Relaxed structures: R-3m Sb(0001) on Fd-3m La2Zr2O7(110)

10 cells of Sb(0001) on 2 of La2Zr2O7(110), with [10-10] along [1-10]; the film is strained by +1.7% and −0.4% in the plane and −0.9% along its normal. The learned potential PET-MAD placed the film on the substrate, for up to three pairs of terminations. DFT then relaxed up to 6 Å on each side of the interface, with the rest of the substrate held and the rest of the film rigid, and the same atoms of each slab alone.

The strained slab of R-3m Sb(0001) alone (Sb80), relaxed in r2SCAN+rVV10:
80
Lattice="7.6252 0 0 0 21.5675 0 0 0 25.92" pbc="T T F"
Sb 3.906 1.949 6.552
Sb 0.093 4.105 6.552
Sb 3.905 6.262 6.551
Sb 0.093 8.419 6.551
Sb 3.905 10.575 6.551
Sb 0.093 12.732 6.551
Sb 3.905 14.889 6.552
Sb 0.093 17.046 6.552
Sb 3.905 19.203 6.552
Sb 0.093 21.359 6.551
Sb 6.447 1.949 8.06
Sb 2.634 4.106 8.06
Sb 6.447 6.262 8.06
Sb 2.634 8.419 8.06
Sb 6.447 10.575 8.059
Sb 2.634 12.732 8.059
Sb 6.447 14.889 8.06
Sb 2.635 17.046 8.06
Sb 6.447 19.203 8.06
Sb 2.634 21.36 8.06
Sb 1.332 1.947 10.342
Sb 5.145 4.104 10.341
Sb 1.332 6.261 10.341
Sb 5.145 8.417 10.341
Sb 1.332 10.574 10.341
Sb 5.145 12.731 10.341
Sb 1.332 14.887 10.341
Sb 5.145 17.044 10.341
Sb 1.332 19.201 10.341
Sb 5.145 21.358 10.341
Sb 3.872 1.947 11.838
Sb 0.059 4.104 11.838
Sb 3.872 6.261 11.838
Sb 0.059 8.417 11.838
Sb 3.872 10.574 11.838
Sb 0.059 12.731 11.838
Sb 3.872 14.888 11.838
Sb 0.059 17.044 11.838
Sb 3.872 19.201 11.838
Sb 0.059 21.358 11.838
Sb 6.413 1.947 14.08
Sb 2.601 4.104 14.08
Sb 6.413 6.261 14.08
Sb 2.601 8.417 14.08
Sb 6.413 10.574 14.08
Sb 2.601 12.731 14.08
Sb 6.413 14.888 14.08
Sb 2.601 17.044 14.08
Sb 6.413 19.201 14.08
Sb 2.601 21.358 14.08
Sb 1.317 1.948 15.558
Sb 5.129 4.105 15.558
Sb 1.317 6.261 15.558
Sb 5.129 8.418 15.558
Sb 1.317 10.575 15.558
Sb 5.129 12.732 15.558
Sb 1.317 14.888 15.558
Sb 5.129 17.045 15.558
Sb 1.317 19.202 15.558
Sb 5.129 21.359 15.558
Sb 3.83 1.946 17.872
Sb 0.018 4.103 17.872
Sb 3.83 6.26 17.872
Sb 0.018 8.417 17.872
Sb 3.83 10.573 17.872
Sb 0.018 12.73 17.872
Sb 3.83 14.887 17.872
Sb 0.018 17.044 17.872
Sb 3.83 19.2 17.872
Sb 0.018 21.357 17.872
Sb 6.355 1.944 19.359
Sb 2.542 4.101 19.359
Sb 6.355 6.258 19.359
Sb 2.542 8.414 19.359
Sb 6.355 10.571 19.359
Sb 2.542 12.728 19.359
Sb 6.355 14.884 19.359
Sb 2.542 17.041 19.359
Sb 6.355 19.198 19.359
Sb 2.542 21.355 19.359
